Relaxed point defects in Th10Pt8Sn5 (Fmm2)

Each is one defect in a periodic cell, named by the atoms that it adds and removes. Nearby atoms may have rearranged, and its site needn't be the most stable one. Unless it was free, the lattice is the bulk crystal's, which may come from another functional.

One interstitial H atom (HPt16Sn10Th20), relaxed in r2SCAN with the lattice free:
47
Lattice="-5.5326 5.5431 -0.0199 0 -11.0861 0.0398 0 27.6483 18.7713" pbc="T T T"
Pt -5.528 6.969 1.835
Sn -2.757 -2.765 1.899
Sn -2.766 2.778 1.879
Pt -5.528 4.131 1.861
Pt -1.425 -5.528 1.977
Pt -4.098 0.015 1.957
Th -5.528 9.092 3.749
Th -1.854 0.017 3.845
Th -5.528 2.036 3.803
Th -3.668 5.56 3.825
Pt -5.528 6.994 5.884
Sn -2.763 2.775 6.01
Pt -5.528 4.118 5.982
Sn -1.402 5.554 6.032
Sn -2.76 8.318 5.99
Sn -4.121 11.097 6.012
Th -3.758 5.53 8.087
Th -5.528 8.969 8.087
Th -1.764 11.073 8.067
Th -5.528 13.173 8.142
H -5.528 17.875 8.842
Pt -2.769 13.833 9.548
Pt -2.753 8.29 9.568
Th -3.608 10.98 11.005
Th -1.915 16.523 10.985
Th -5.528 14.68 11.057
Th -5.528 18.396 11.056
Pt -5.528 20.667 12.845
Pt -5.528 23.515 12.841
Sn -2.765 13.766 12.901
Pt -4.091 16.541 12.937
Sn -2.757 19.31 12.881
Pt -1.432 10.998 12.957
Th -3.624 22.09 14.846
Th -5.528 25.674 14.843
Th -1.899 16.547 14.866
Th -5.528 18.507 14.874
Pt -4.101 27.641 16.745
Sn -2.759 19.323 16.772
Pt -5.528 20.669 16.845
Pt -1.422 22.098 16.765
Pt -5.528 23.529 16.832
Sn -2.764 24.866 16.752
Th -3.563 22.099 18.743
Th -5.528 25.738 18.724
Th -1.96 27.642 18.723
Th -5.528 29.556 18.714
